Relaxed structures from a DFT study of atomic Si adsorbed on Al-terminated RuAl(100)

They can include metastable forms and reference structures, such as a clean host or a free molecule. Learned potentials proposed many of the starting structures, and made any amorphous part.

A slab (Al48Ru36Si), relaxed in rev-vdW-DF2 with the first 48 atoms held:
85
Lattice="10.7907 0 0 -4.1503 9.9606 0 0 0 22.5" pbc="T T F"
Al 0 0 6
Al 4.15 0.83 6
Al 8.3 1.66 6
Al 1.66 2.49 6
Al 5.81 3.32 6
Al -0.83 4.15 6
Al 3.32 4.98 6
Al 7.471 5.81 6
Al 0.83 6.64 6
Al 4.98 7.471 6
Al -1.66 8.3 6
Al 2.49 9.131 6
Ru 2.075 0.415 7.496
Ru 6.225 1.245 7.496
Ru -0.415 2.075 7.496
Ru 3.735 2.905 7.496
Ru 7.886 3.735 7.496
Ru 1.245 4.565 7.496
Ru 5.395 5.395 7.496
Ru -1.245 6.225 7.496
Ru 2.905 7.056 7.496
Ru 7.055 7.886 7.496
Ru 0.415 8.716 7.496
Ru 4.565 9.546 7.496
Al 0 0 8.993
Al 4.15 0.83 8.993
Al 8.3 1.66 8.993
Al 1.66 2.49 8.993
Al 5.81 3.32 8.993
Al -0.83 4.15 8.993
Al 3.32 4.98 8.993
Al 7.471 5.81 8.993
Al 0.83 6.64 8.993
Al 4.98 7.471 8.993
Al -1.66 8.3 8.993
Al 2.49 9.131 8.993
Ru 2.075 0.415 10.489
Ru 6.225 1.245 10.489
Ru -0.415 2.075 10.489
Ru 3.735 2.905 10.489
Ru 7.886 3.735 10.489
Ru 1.245 4.565 10.489
Ru 5.395 5.395 10.489
Ru -1.245 6.225 10.489
Ru 2.905 7.056 10.489
Ru 7.055 7.886 10.489
Ru 0.415 8.716 10.489
Ru 4.565 9.546 10.489
Al -0.001 0.017 11.98
Al 4.143 0.832 11.973
Al 8.305 1.66 11.973
Al 1.659 2.474 11.98
Al 5.806 3.326 11.973
Al -0.825 4.133 11.971
Al 3.334 4.987 11.98
Al 7.45 5.81 11.971
Al 0.848 6.643 11.971
Al 4.964 7.465 11.98
Al -1.667 8.319 11.972
Al 2.492 9.127 11.973
Ru -1.246 6.226 13.407
Ru 6.223 1.246 13.529
Ru 3.738 2.903 13.536
Ru 7.891 3.748 13.502
Ru 1.243 4.568 13.5
Ru 7.054 7.886 13.501
Ru 0.406 8.705 13.502
Ru 4.557 9.551 13.535
Ru 2.076 0.39 13.569
Ru -0.42 2.102 13.568
Ru 5.418 5.404 13.569
Ru 2.879 7.05 13.568
Al 4.152 0.81 14.796
Al 8.294 1.684 14.796
Al 1.66 2.502 14.797
Al 5.829 3.326 14.796
Al 3.31 4.976 14.798
Al 4.985 7.479 14.796
Al 2.466 9.128 14.796
Al 6.635 9.953 14.796
Al -0.841 4.213 14.9
Al 7.527 5.829 14.901
Al 0.769 6.626 14.902
Al -1.655 8.24 14.9
Si -1.248 6.227 16.412

A slab (Al48Ru36Si), relaxed in rev-vdW-DF2 with the first 48 atoms held:
85
Lattice="10.7907 0 0 -4.1503 9.9606 0 0 0 22.5" pbc="T T F"
Al 0 0 6
Al 4.15 0.83 6
Al 8.3 1.66 6
Al 1.66 2.49 6
Al 5.81 3.32 6
Al -0.83 4.15 6
Al 3.32 4.98 6
Al 7.471 5.81 6
Al 0.83 6.64 6
Al 4.98 7.471 6
Al -1.66 8.3 6
Al 2.49 9.131 6
Ru 2.075 0.415 7.496
Ru 6.225 1.245 7.496
Ru -0.415 2.075 7.496
Ru 3.735 2.905 7.496
Ru 7.886 3.735 7.496
Ru 1.245 4.565 7.496
Ru 5.395 5.395 7.496
Ru -1.245 6.225 7.496
Ru 2.905 7.056 7.496
Ru 7.055 7.886 7.496
Ru 0.415 8.716 7.496
Ru 4.565 9.546 7.496
Al 0 0 8.993
Al 4.15 0.83 8.993
Al 8.3 1.66 8.993
Al 1.66 2.49 8.993
Al 5.81 3.32 8.993
Al -0.83 4.15 8.993
Al 3.32 4.98 8.993
Al 7.471 5.81 8.993
Al 0.83 6.64 8.993
Al 4.98 7.471 8.993
Al -1.66 8.3 8.993
Al 2.49 9.131 8.993
Ru 2.075 0.415 10.489
Ru 6.225 1.245 10.489
Ru -0.415 2.075 10.489
Ru 3.735 2.905 10.489
Ru 7.886 3.735 10.489
Ru 1.245 4.565 10.489
Ru 5.395 5.395 10.489
Ru -1.245 6.225 10.489
Ru 2.905 7.056 10.489
Ru 7.055 7.886 10.489
Ru 0.415 8.716 10.489
Ru 4.565 9.546 10.489
Al 10.784 0.001 11.973
Al 4.156 0.829 11.973
Al 8.3 1.643 11.98
Al 1.657 2.495 11.973
Al 5.816 3.301 11.971
Al -0.815 4.157 11.98
Al 3.301 4.978 11.971
Al 7.49 5.811 11.971
Al 0.815 6.634 11.98
Al 4.974 7.488 11.971
Al -1.657 8.295 11.973
Al 2.49 9.147 11.98
Ru 5.395 5.394 13.407
Ru 2.075 0.414 13.529
Ru -0.41 2.071 13.534
Ru 3.742 2.916 13.502
Ru 7.884 3.736 13.5
Ru 2.906 7.054 13.5
Ru 7.047 7.873 13.502
Ru 0.409 8.718 13.534
Ru 6.222 1.27 13.569
Ru 1.269 4.572 13.569
Ru -1.271 6.217 13.569
Ru 4.568 9.519 13.569
Al 4.146 0.851 14.796
Al 8.303 1.669 14.796
Al 1.681 2.494 14.796
Al -0.838 4.143 14.797
Al 0.837 6.646 14.796
Al -1.682 8.295 14.795
Al 2.487 9.12 14.796
Al 6.644 9.939 14.795
Al 5.802 3.382 14.902
Al 3.38 4.996 14.901
Al 7.411 5.793 14.901
Al 4.988 7.409 14.901
Si 5.395 5.395 16.412
